Relaxed structures from a DFT study of the gas-phase oxidative addition Ru(chd)(CO)2 + H2 → RuH2(chd)(CO)2; chd: 1,3-cyclohexadiene

They can include metastable forms and fragments. Learned potentials proposed many of the starting structures.

A free molecule (8 C, 10 H, 2 O and 1 Ru atoms, singlet), relaxed in ωB97X-D3(BJ):
21
pbc="F F F"
Ru 0.391 0.319 -1.05
C 0.321 1.367 0.825
H 0.59 2.424 0.856
C 1.321 0.335 0.892
H 2.382 0.577 0.973
C 0.831 -0.983 0.677
H 1.591 -1.762 0.546
C -0.465 -1.446 1.321
H -0.816 -2.35 0.803
H -0.256 -1.742 2.365
C -1.529 -0.34 1.267
H -2.43 -0.692 0.743
H -1.849 -0.051 2.284
C -0.995 0.894 0.558
H -1.745 1.658 0.327
C -0.506 1.42 -2.331
O -1.077 2.084 -3.061
C 1.405 -0.791 -2.233
O 2.011 -1.489 -2.899
H 1.61 1.337 -1.428
H -0.784 -0.768 -1.435

An intermediate (8 C, 10 H, 2 O and 1 Ru atoms, singlet), relaxed in ωB97X-D3(BJ):
21
pbc="F F F"
Ru -0.142 -0.984 -0.675
C 0.32 -0.763 1.421
H 0.658 -1.598 2.04
C -1.056 -0.478 1.235
H -1.829 -1.115 1.674
C -1.342 0.571 0.296
H -2.396 0.692 0.023
C -0.54 1.866 0.365
H -0.697 2.433 -0.566
H -0.932 2.499 1.181
C 0.955 1.566 0.575
H 1.322 2.024 1.511
H 1.557 2.001 -0.238
C 1.198 0.062 0.617
H 2.256 -0.225 0.622
C 1.096 -2.393 -1.044
O 1.877 -3.206 -1.239
C 0.21 0.055 -2.24
O 0.45 0.75 -3.116
H -1.534 -1.603 -1.558
H -1.433 -2.153 -0.888
